Relaxed structures from a DFT study of Mg in place of Ti at the head-to-tail 90° domain wall on (101) in tetragonal PbTiO3

They can include metastable forms and reference structures, such as a clean host or a free molecule. Learned potentials proposed many of the starting structures, and made any amorphous part.

The defect with the wall at one place (MgO156Pb52Ti51, charge -2), relaxed in r2SCAN+rVV10:
260
Lattice="5.7218 7.7498 0 -5.7218 7.7498 0 3.587 -0.0001 37.0891" pbc="T T T"
O -1.335 1.937 0.449
O -4.21 5.813 0.399
O 1.512 5.813 0.396
O -4.209 9.689 0.397
O -1.335 9.689 0.449
O 1.513 9.687 0.397
O -1.336 13.563 0.448
O -1.337 5.813 0.453
O 0.125 3.876 1.817
O 0.125 7.751 1.817
O 5.847 7.751 1.816
O 0.125 11.625 1.816
Ti -0.079 1.939 2.049
Ti -0.08 5.813 2.049
Ti -0.079 9.687 2.049
Ti -0.079 13.563 2.047
Pb 2.671 3.876 2.17
Pb -3.052 7.751 2.17
Pb 2.671 7.75 2.17
Pb 2.67 11.626 2.17
O 1.476 1.938 3.236
O 1.476 5.813 3.236
O 1.475 9.688 3.236
O 1.476 13.563 3.236
O -1.386 5.813 3.259
O 4.336 5.813 3.257
O -1.386 9.688 3.257
O 4.336 9.688 3.257
O 2.798 3.876 4.652
O -2.924 7.751 4.652
O 2.798 7.751 4.652
O 2.798 11.625 4.652
Ti -3.178 5.813 4.908
Ti 2.544 5.813 4.908
Ti -3.178 9.688 4.908
Ti 2.544 9.688 4.908
Pb -0.44 3.876 5.016
Pb -0.44 7.75 5.016
Pb 5.282 7.75 5.015
Pb -0.439 11.626 5.015
O 1.24 1.938 6.093
O -1.612 5.813 6.085
O 1.24 5.813 6.093
O 4.11 5.813 6.085
O -1.612 9.688 6.085
O 1.24 9.688 6.093
O 4.11 9.688 6.085
O 1.24 13.563 6.093
O -0.307 3.875 7.508
O -0.307 7.75 7.508
O 5.415 7.75 7.508
O -0.307 11.625 7.508
Ti -0.564 1.938 7.768
Ti -0.564 5.813 7.768
Ti -0.564 9.688 7.768
Ti -0.564 13.563 7.768
Pb 2.175 3.875 7.889
Pb -3.547 7.75 7.888
Pb 2.175 7.75 7.889
Pb 2.175 11.625 7.889
O 1.005 1.938 8.937
O -1.873 5.813 8.947
O 1.005 5.813 8.937
O 3.849 5.813 8.947
O -1.873 9.688 8.947
O 1.005 9.688 8.937
O 3.849 9.688 8.947
O 1.005 13.563 8.937
O 2.297 3.875 10.363
O -3.425 7.75 10.363
O 2.296 7.75 10.363
O 2.296 11.625 10.363
Ti 2.056 1.938 10.635
Ti 2.056 5.813 10.635
Ti 2.056 9.688 10.635
Ti 2.056 13.563 10.636
Pb -0.928 3.875 10.752
Pb -0.928 7.75 10.752
Pb 4.793 7.75 10.752
Pb -0.929 11.625 10.752
O 0.732 1.938 11.807
O -2.11 5.813 11.795
O 0.732 5.813 11.806
O 3.612 5.813 11.794
O -2.11 9.688 11.795
O 0.732 9.688 11.807
O 3.612 9.688 11.795
O 0.732 13.563 11.806
O -0.8 3.875 13.206
O -0.8 7.75 13.206
O 4.922 7.75 13.206
O -0.8 11.625 13.206
Ti -0.966 5.813 13.5
Ti 4.756 5.813 13.5
Ti -0.966 9.688 13.5
Ti 4.755 9.688 13.5
Pb 1.788 3.875 13.601
Pb -3.935 7.75 13.602
Pb 1.788 7.75 13.601
Pb 1.787 11.625 13.602
O 0.54 1.938 14.623
O 0.54 5.813 14.621
O 0.54 9.688 14.623
O 0.54 13.563 14.622
O -2.336 5.813 14.679
O 3.386 5.813 14.678
O -2.336 9.687 14.678
O 3.386 9.688 14.678
O 1.947 3.875 16.047
O -3.776 7.75 16.048
O 1.946 7.75 16.047
O 1.945 11.625 16.048
Ti 2.13 1.938 16.335
Ti 2.131 5.813 16.333
Ti 2.13 9.688 16.335
Ti 2.131 13.563 16.335
Pb -0.633 3.874 16.486
Pb -0.633 7.751 16.486
Pb 5.088 7.751 16.488
Pb -0.634 11.624 16.488
O 0.602 1.938 17.497
O -2.259 5.813 17.503
O 0.599 5.813 17.492
O 3.463 5.813 17.501
O -2.259 9.686 17.503
O 0.601 9.687 17.497
O 3.463 9.689 17.503
O 0.6 13.563 17.495
O -0.699 3.876 18.912
O -0.699 7.749 18.912
O 5.023 7.752 18.916
O -0.699 11.623 18.916
Ti -0.462 5.813 19.217
Ti 5.259 5.813 19.221
Ti -0.463 9.685 19.224
Ti 5.259 9.69 19.225
Pb 2.505 3.878 19.36
Pb 2.505 7.748 19.359
Pb -3.214 7.755 19.355
Pb 2.508 11.621 19.355
O 0.862 1.933 20.374
O -2.008 5.813 20.37
O 0.871 5.813 20.357
O 3.715 5.813 20.359
O -2.01 9.681 20.369
O 0.862 9.693 20.374
O 3.712 9.694 20.369
O 0.863 13.563 20.373
O 2.434 3.867 21.79
O -3.301 7.747 21.793
O 2.434 7.759 21.79
O 2.42 11.628 21.792
Ti 2.655 1.938 22.098
Ti 2.656 5.813 22.103
Ti 2.655 9.688 22.098
Ti 2.648 13.563 22.081
Pb -0.083 3.906 22.301
Pb -0.083 7.72 22.3
Pb 5.614 7.762 22.253
Pb -0.108 11.614 22.253
O 1.151 5.813 23.212
O 1.116 1.913 23.258
O -1.762 5.812 23.252
O 3.98 5.813 23.275
O -1.748 9.705 23.253
O 1.115 9.713 23.258
O 3.974 9.671 23.253
O 1.109 13.563 23.25
O -0.203 3.794 24.692
O 5.518 7.735 24.679
O -0.203 7.832 24.691
O -0.204 11.641 24.679
Mg 0.072 5.813 24.965
Ti 5.787 5.813 24.958
Ti 0.054 9.69 24.982
Ti 5.776 9.686 24.982
Pb 2.963 3.938 25.121
Pb -2.621 7.722 25.091
Pb 2.963 7.688 25.121
Pb 3.101 11.654 25.091
O 1.369 1.951 26.165
O -1.559 5.813 26.195
O 4.255 5.813 26.155
O -1.507 9.709 26.16
O 1.369 9.676 26.165
O 4.215 9.667 26.161
O 1.359 13.563 26.152
O 1.533 5.813 26.327
O 2.921 3.856 27.609
O -2.839 7.755 27.593
O 2.921 7.77 27.609
O 2.883 11.622 27.593
Ti 3.164 1.924 27.823
Pb 0.451 3.957 27.835
Ti 3.113 5.813 27.771
Pb 0.451 7.67 27.835
Ti 3.164 9.702 27.823
Ti 3.176 13.563 27.801
Pb 6.124 7.741 27.918
Pb 0.403 11.635 27.918
O 1.581 1.941 29.003
O -1.254 5.813 29.023
O 4.441 5.813 29.008
O -1.269 9.677 29.031
O 1.581 9.686 29.003
O 4.453 9.699 29.031
O 1.556 13.563 28.992
O 1.599 5.813 29.054
O 0.257 3.881 30.445
O 0.257 7.745 30.445
O 5.97 7.754 30.417
O 0.249 11.623 30.417
Ti 6.24 5.813 30.636
Ti 0.529 9.671 30.633
Ti 6.251 9.706 30.633
Pb 3.519 3.89 30.722
Ti 0.526 5.813 30.67
Pb 3.519 7.737 30.722
Pb -2.204 7.752 30.743
Pb 3.518 11.624 30.743
O -1.065 5.813 31.85
O 4.658 5.813 31.839
O -1.06 9.688 31.842
O 4.662 9.688 31.842
O 1.812 13.563 31.847
O 1.816 1.936 31.852
O 1.818 5.813 31.884
O 1.816 9.691 31.852
O 3.349 3.876 33.271
O -2.375 7.75 33.266
O 3.349 7.751 33.271
O 3.346 11.626 33.266
Ti 3.609 1.942 33.483
Ti 3.601 5.813 33.49
Ti 3.608 9.685 33.483
Ti 3.603 13.563 33.496
Pb 0.88 3.871 33.583
Pb 0.88 7.755 33.583
Pb 6.6 7.754 33.575
Pb 0.878 11.623 33.575
O 2.027 1.938 34.675
O -0.815 5.813 34.702
O 2.031 5.813 34.685
O 4.907 5.813 34.696
O -0.814 9.688 34.696
O 2.027 9.689 34.675
O 4.908 9.688 34.696
O 2.025 13.563 34.675
O 0.705 3.875 36.086
O 0.705 7.751 36.086
O 6.426 7.75 36.082
O 0.705 11.626 36.082
Ti 0.89 5.813 36.333
Ti 6.611 5.813 36.33
Ti 0.891 9.689 36.33
Ti 6.613 9.687 36.33
Pb 3.876 3.876 36.398
Pb -1.846 7.753 36.401
Pb 3.876 7.751 36.398
Pb 3.876 11.623 36.4

The defect with the wall at one place (MgO156Pb52Ti51, charge -2), relaxed in r2SCAN+rVV10:
260
Lattice="5.7218 7.7498 0 -5.7218 7.7498 0 2.1353 -0.0001 37.0891" pbc="T T T"
O 1.121 1.938 0.356
O -1.725 5.813 0.411
O 1.121 5.813 0.354
O 3.996 5.813 0.412
O -1.725 9.688 0.411
O 1.121 9.688 0.356
O 3.997 9.688 0.411
O 1.121 13.563 0.355
O -0.286 3.875 1.78
O -0.286 7.751 1.78
O 5.436 7.75 1.781
O -0.285 11.625 1.78
Ti -0.468 1.938 2.067
Ti -0.469 5.813 2.065
Ti -0.468 9.688 2.067
Ti -0.468 13.563 2.066
Pb 2.297 3.874 2.216
Pb -3.424 7.752 2.22
Pb 2.297 7.751 2.216
Pb 2.298 11.624 2.219
O 1.06 1.938 3.23
O -1.802 5.813 3.232
O 1.062 5.813 3.224
O 3.92 5.813 3.234
O -1.802 9.69 3.234
O 1.06 9.687 3.229
O 3.92 9.686 3.234
O 1.062 13.563 3.227
O 2.364 3.876 4.643
O 2.364 7.75 4.643
O -3.358 7.752 4.647
O 2.364 11.623 4.647
Ti 2.129 5.813 4.947
Ti -3.592 5.813 4.95
Ti -3.592 9.69 4.955
Ti 2.13 9.685 4.955
Pb -0.838 3.878 5.089
Pb -0.839 7.748 5.089
Pb 4.881 7.755 5.084
Pb -0.841 11.62 5.085
O 0.805 1.933 6.106
O -2.048 5.813 6.088
O 0.796 5.813 6.087
O 3.675 5.813 6.099
O -2.045 9.694 6.099
O 0.805 9.693 6.105
O 3.677 9.682 6.099
O 0.804 13.563 6.104
O -0.765 3.867 7.52
O 4.97 7.747 7.522
O -0.766 7.759 7.52
O -0.752 11.629 7.522
Ti -0.988 5.813 7.832
Ti -0.986 9.688 7.828
Ti 4.736 9.687 7.827
Ti -0.979 13.563 7.81
Pb 1.752 3.906 8.03
Pb 1.752 7.72 8.03
Pb -3.945 7.761 7.982
Pb 1.777 11.614 7.982
O 0.517 5.813 8.942
O 0.554 1.913 8.989
O -2.313 5.813 9.004
O 3.43 5.813 8.981
O -2.304 9.67 8.984
O 0.553 9.713 8.989
O 3.418 9.706 8.983
O 0.56 13.563 8.98
O 1.872 3.794 10.423
O -3.847 7.735 10.409
O 1.872 7.832 10.423
O 1.874 11.641 10.409
Ti 1.614 1.936 10.711
Mg 1.595 5.813 10.695
Ti 1.614 9.69 10.712
Ti 1.604 13.563 10.687
Pb -1.298 3.935 10.85
Pb -1.299 7.692 10.85
Pb 4.289 7.721 10.822
Pb -1.433 11.655 10.822
O 0.301 1.951 11.896
O -2.584 5.813 11.884
O 3.228 5.814 11.927
O -2.545 9.665 11.891
O 0.3 9.676 11.896
O 3.177 9.71 11.891
O 0.311 13.563 11.883
O 0.141 5.811 12.065
O -1.252 3.856 13.34
O -1.251 7.77 13.339
O 4.508 7.754 13.323
O -1.215 11.622 13.323
Ti -1.444 5.813 13.501
Ti 4.216 5.813 13.533
Pb 1.217 3.961 13.561
Pb -4.455 7.742 13.65
Pb 1.218 7.666 13.563
Ti -1.494 9.702 13.555
Ti 4.228 9.674 13.555
Pb 1.267 11.634 13.65
O 0.087 1.939 14.736
O -2.771 5.813 14.739
O 0.088 9.687 14.736
O 0.113 13.563 14.724
O 0.07 5.813 14.788
O 2.923 5.813 14.754
O -2.783 9.698 14.763
O 2.939 9.678 14.763
O -4.298 7.753 16.149
O 1.423 11.623 16.149
O 1.414 3.881 16.179
O 1.414 7.745 16.179
Ti 1.142 1.956 16.364
Ti 1.145 5.813 16.402
Ti 1.143 9.67 16.365
Ti 1.153 13.563 16.368
Pb -1.847 3.89 16.454
Pb -1.847 7.736 16.454
Pb 3.875 7.752 16.475
Pb -1.847 11.624 16.475
O -0.143 1.936 17.584
O -2.985 5.813 17.571
O -0.145 5.813 17.618
O 2.738 5.813 17.582
O -2.989 9.687 17.574
O -0.143 9.691 17.585
O 2.733 9.689 17.574
O -0.139 13.563 17.58
O -1.675 3.876 19.004
O -1.675 7.751 19.004
O 4.049 7.75 18.999
O -1.673 11.626 18.999
Ti -1.927 5.813 19.223
Ti 3.793 5.813 19.228
Ti -1.935 9.685 19.215
Ti 3.787 9.691 19.215
Pb 0.793 3.871 19.315
Pb 0.793 7.755 19.315
Pb 6.517 7.754 19.307
Pb 0.795 11.622 19.307
O 2.487 1.938 20.429
O -0.357 5.813 20.419
O 2.489 5.813 20.435
O 5.37 5.813 20.408
O -0.353 9.689 20.408
O 2.487 9.688 20.429
O 5.368 9.687 20.408
O 2.488 13.563 20.429
O 0.968 3.875 21.82
O 0.968 7.751 21.82
O 6.69 7.75 21.816
O 0.968 11.626 21.816
Ti 0.781 1.937 22.065
Pb 3.517 3.873 22.133
Ti 0.782 5.813 22.068
Pb -2.205 7.75 22.131
Pb 3.517 7.753 22.133
Ti 0.781 9.689 22.065
Pb 3.517 11.626 22.131
Ti 0.783 13.563 22.064
O 2.294 1.937 23.22
O 2.295 5.813 23.223
O 2.294 9.689 23.22
O 2.295 13.563 23.22
O -0.578 5.813 23.277
O 5.143 5.813 23.272
O -0.58 9.689 23.273
O 5.142 9.687 23.273
O 3.682 3.875 24.641
O -2.039 7.75 24.642
O 3.682 7.751 24.641
O 3.683 11.626 24.642
Ti -1.832 5.813 24.874
Ti 3.888 5.813 24.872
Ti -1.833 9.687 24.873
Ti 3.889 9.689 24.873
Pb 1.141 3.876 24.994
Pb 1.141 7.751 24.994
Pb 6.862 7.75 24.994
Pb 1.14 11.626 24.994
O 2.333 1.938 26.061
O -0.528 5.813 26.085
O 2.333 5.813 26.061
O 5.194 5.813 26.082
O -0.528 9.688 26.083
O 2.333 9.688 26.061
O 5.194 9.688 26.083
O 2.333 13.563 26.06
O 1.013 3.876 27.478
O 1.013 7.751 27.478
O 6.734 7.751 27.478
O 1.012 11.626 27.478
Ti 1.267 1.938 27.734
Ti 1.267 5.813 27.734
Ti 1.267 9.688 27.734
Ti 1.267 13.563 27.733
Pb 4.251 3.876 27.84
Pb -1.471 7.75 27.841
Pb 4.251 7.75 27.84
Pb 4.251 11.626 27.841
O 2.571 1.938 28.919
O -0.299 5.813 28.911
O 2.571 5.813 28.919
O 5.422 5.813 28.91
O -0.299 9.688 28.911
O 2.571 9.688 28.919
O 5.423 9.688 28.91
O 2.571 13.563 28.919
O 4.117 3.876 30.333
O -1.604 7.75 30.334
O 4.117 7.751 30.333
O 4.117 11.626 30.334
Ti -1.347 5.813 30.593
Ti 4.374 5.813 30.593
Ti -1.348 9.688 30.593
Ti 4.374 9.688 30.593
Pb 1.636 3.876 30.714
Pb 1.636 7.751 30.714
Pb 7.358 7.75 30.714
Pb 1.636 11.625 30.714
O 2.805 1.938 31.763
O -0.038 5.813 31.772
O 2.805 5.813 31.763
O 5.683 5.813 31.772
O -0.039 9.688 31.772
O 2.805 9.688 31.763
O 5.683 9.688 31.772
O 2.805 13.563 31.763
O 1.511 3.876 33.188
O 1.511 7.751 33.188
O 7.233 7.75 33.188
O 1.511 11.626 33.188
Ti 1.75 1.938 33.46
Ti 1.75 5.813 33.459
Ti 1.75 9.688 33.46
Ti 1.75 13.563 33.46
Pb 4.734 3.875 33.576
Pb -0.987 7.75 33.576
Pb 4.734 7.75 33.576
Pb 4.734 11.625 33.576
O 3.073 1.938 34.632
O 0.193 5.813 34.618
O 3.073 5.813 34.632
O 5.915 5.813 34.619
O 0.193 9.688 34.619
O 3.073 9.688 34.632
O 5.915 9.688 34.619
O 3.073 13.563 34.632
O 4.599 3.875 36.028
O -1.123 7.75 36.028
O 4.599 7.75 36.028
O 4.599 11.625 36.029
Ti -0.96 5.813 36.321
Ti 4.762 5.813 36.321
Ti -0.96 9.688 36.321
Ti 4.762 9.688 36.321
Pb 2.007 3.875 36.423
Pb 2.007 7.751 36.423
Pb 7.729 7.75 36.425
Pb 2.007 11.625 36.424

The defect with the wall at one place (MgO156Pb52Ti51, charge -2), relaxed in r2SCAN+rVV10:
260
Lattice="5.7218 7.7498 0 -5.7218 7.7498 0 3.587 -0.0001 37.0891" pbc="T T T"
O -1.328 1.938 0.428
O -4.204 5.813 0.375
O -1.328 5.813 0.428
O 1.518 5.813 0.375
O -4.203 9.687 0.375
O -1.328 9.688 0.428
O 1.518 9.688 0.375
O -1.328 13.563 0.429
O 0.125 3.875 1.796
O 0.125 7.75 1.796
O 5.847 7.75 1.796
O 0.125 11.625 1.796
Ti -0.073 1.938 2.05
Ti -0.073 5.813 2.05
Ti -0.073 9.688 2.05
Ti -0.073 13.563 2.05
Pb 2.68 3.875 2.182
Pb -3.042 7.75 2.182
Pb 2.68 7.75 2.182
Pb 2.68 11.625 2.182
O 1.474 1.938 3.227
O -1.389 5.813 3.243
O 1.474 5.813 3.227
O 4.334 5.813 3.244
O -1.388 9.688 3.244
O 1.474 9.688 3.227
O 4.333 9.687 3.244
O 1.475 13.563 3.226
O 2.792 3.875 4.643
O -2.93 7.75 4.643
O 2.792 7.75 4.643
O 2.792 11.625 4.643
Ti -3.174 5.813 4.918
Ti 2.548 5.813 4.918
Ti -3.174 9.688 4.918
Ti 2.548 9.688 4.918
Pb -0.432 3.875 5.039
Pb -0.432 7.75 5.039
Pb 5.29 7.75 5.038
Pb -0.432 11.625 5.038
O 1.235 1.938 6.089
O -1.615 5.813 6.084
O 1.235 5.813 6.09
O 4.106 5.813 6.085
O -1.616 9.688 6.085
O 1.235 9.688 6.089
O 4.106 9.688 6.085
O 1.235 13.563 6.089
O -0.312 3.875 7.506
O -0.312 7.75 7.506
O 5.41 7.75 7.506
O -0.311 11.625 7.506
Ti -0.556 1.938 7.786
Ti -0.556 5.813 7.786
Ti -0.556 9.688 7.786
Ti -0.556 13.562 7.786
Pb 2.187 3.875 7.919
Pb -3.534 7.75 7.918
Pb 2.187 7.75 7.919
Pb 2.187 11.625 7.918
O 1.005 1.938 8.945
O 1.005 5.813 8.945
O 1.005 9.687 8.945
O 1.006 13.563 8.944
O -1.874 5.813 8.951
O 3.85 5.813 8.953
O -1.873 9.688 8.952
O 3.849 9.687 8.952
O 2.302 3.876 10.369
O 2.302 7.75 10.369
O -3.419 7.751 10.368
O 2.303 11.625 10.368
Ti 2.076 1.938 10.66
Ti 2.076 5.813 10.66
Ti 2.076 9.688 10.66
Ti 2.077 13.563 10.658
Pb -0.904 3.873 10.79
Pb 4.819 7.75 10.791
Pb -0.904 7.753 10.79
Pb -0.903 11.626 10.791
O 0.746 1.938 11.819
O -2.096 5.813 11.807
O 0.745 5.813 11.819
O 3.624 5.813 11.812
O -2.098 9.689 11.811
O 0.746 9.688 11.819
O 3.623 9.686 11.811
O 0.745 13.563 11.816
O -0.779 3.873 13.219
O 4.944 7.75 13.22
O -0.779 7.752 13.219
O -0.777 11.626 13.22
Ti -0.932 5.813 13.525
Ti 4.788 5.813 13.533
Ti -0.936 9.692 13.536
Ti 4.786 9.684 13.536
Pb 1.822 3.871 13.645
Pb -3.897 7.751 13.647
Pb 1.822 7.755 13.645
Pb 1.825 11.626 13.647
O 0.569 1.944 14.645
O 0.574 5.813 14.643
O 0.569 9.682 14.645
O 0.579 13.563 14.634
O -2.298 5.813 14.692
O 3.422 5.813 14.707
O -2.306 9.691 14.704
O 3.416 9.685 14.704
O 1.985 3.879 16.071
O 1.984 7.748 16.071
O -3.732 7.759 16.067
O 1.99 11.618 16.066
Ti 2.15 1.941 16.375
Ti 2.144 5.814 16.358
Ti 2.15 9.686 16.375
Ti 2.148 13.563 16.372
Pb -0.641 3.867 16.536
Pb -0.641 7.761 16.536
Pb 5.114 7.722 16.583
Pb -0.607 11.655 16.583
O 0.637 1.964 17.539
O -2.227 5.813 17.549
O 0.633 5.813 17.532
O 3.473 5.814 17.538
O -2.236 9.667 17.536
O 0.637 9.664 17.539
O 3.486 9.709 17.536
O 0.674 13.563 17.497
O -0.697 3.892 18.951
O -0.696 7.735 18.951
O 5.026 7.833 18.965
O -0.697 11.544 18.964
Ti -0.433 5.814 19.235
Mg 5.295 5.814 19.24
Ti -0.444 9.686 19.259
Ti 5.278 9.692 19.259
Pb 2.603 3.907 19.364
Pb -3.258 7.688 19.39
Pb 2.603 7.721 19.364
Pb 2.465 11.689 19.39
O 0.873 1.927 20.441
O -1.961 5.814 20.43
O 0.862 5.814 20.429
O -1.999 9.667 20.439
O 0.873 9.701 20.441
O 3.723 9.711 20.439
O 3.668 5.814 20.474
O 1.035 13.564 20.604
O 2.389 3.872 21.87
O -3.296 7.77 21.884
O 2.389 7.755 21.87
O 2.426 11.607 21.883
Ti 2.62 13.563 22.047
Ti 2.67 1.952 22.1
Ti 2.683 5.814 22.079
Pb 5.68 7.667 22.109
Ti 2.671 9.675 22.101
Pb -0.042 11.708 22.11
Pb -0.09 3.884 22.197
Pb -0.09 7.742 22.197
O 1.089 1.937 23.282
O -1.775 5.814 23.283
O 1.064 5.813 23.271
O 3.974 5.814 23.301
O -1.763 9.697 23.309
O 1.089 9.691 23.282
O 3.959 9.68 23.309
O 1.105 13.563 23.332
O -0.247 3.873 24.696
O 5.483 7.746 24.724
O -0.247 7.753 24.696
O -0.239 11.631 24.724
Ti 0.025 5.813 24.913
Ti 5.754 5.813 24.946
Ti 0.035 9.706 24.91
Ti 5.757 9.67 24.91
Pb 3.022 3.874 25.022
Pb -2.699 7.737 25.002
Pb 3.022 7.752 25.022
Pb 3.023 11.639 25.002
O 1.316 1.941 26.133
O -1.558 5.814 26.117
O 1.312 5.813 26.129
O 4.162 5.813 26.128
O -1.554 9.687 26.119
O 1.316 9.686 26.133
O 4.167 9.689 26.119
O 1.317 13.563 26.164
O 2.851 3.876 27.546
O 2.851 7.75 27.546
O -2.869 7.751 27.55
O 2.853 11.626 27.55
Ti 3.13 1.935 27.763
Ti 3.125 5.813 27.775
Ti 3.13 9.691 27.762
Ti 3.123 13.563 27.769
Pb 0.392 3.872 27.861
Pb 0.392 7.754 27.861
Pb 6.116 7.754 27.867
Pb 0.394 11.622 27.868
O 1.543 1.939 28.96
O -1.305 5.813 28.974
O 1.541 5.813 28.959
O 4.417 5.813 28.98
O -1.304 9.688 28.974
O 1.543 9.687 28.96
O 4.418 9.688 28.974
O 1.546 13.563 28.968
O 0.236 3.876 30.387
O 0.236 7.75 30.387
O 5.959 7.751 30.391
O 0.237 11.625 30.391
Ti 0.506 5.813 30.617
Ti 6.23 5.813 30.621
Ti 0.509 9.687 30.617
Ti 6.231 9.689 30.617
Pb 3.496 3.874 30.72
Pb -2.226 7.75 30.718
Pb 3.496 7.752 30.72
Pb 3.496 11.625 30.718
O 1.807 1.939 31.816
O -1.074 5.813 31.804
O 1.806 5.813 31.814
O 4.649 5.813 31.807
O -1.072 9.687 31.805
O 1.808 9.686 31.816
O 4.649 9.689 31.805
O 1.806 13.563 31.82
O 3.348 3.875 33.231
O -2.375 7.75 33.231
O 3.348 7.75 33.231
O 3.347 11.625 33.231
Ti 3.6 1.937 33.471
Ti 3.6 5.813 33.471
Ti 3.6 9.688 33.471
Ti 3.599 13.563 33.471
Pb 0.869 3.875 33.572
Pb 0.869 7.75 33.572
Pb 6.591 7.751 33.572
Pb 0.869 11.625 33.572
O 2.03 1.938 34.647
O 2.03 5.813 34.647
O 2.03 9.688 34.647
O 2.03 13.563 34.648
O -0.811 5.813 34.665
O 4.911 5.813 34.666
O -0.811 9.687 34.666
O 4.911 9.688 34.666
O 0.715 3.875 36.056
O 0.715 7.75 36.056
O 6.437 7.75 36.057
O 0.715 11.625 36.057
Ti 0.892 5.813 36.322
Ti 6.614 5.813 36.322
Ti 0.892 9.688 36.322
Ti 6.614 9.688 36.322
Pb 3.87 3.875 36.403
Pb -1.852 7.75 36.403
Pb 3.87 7.75 36.403
Pb 3.87 11.625 36.403
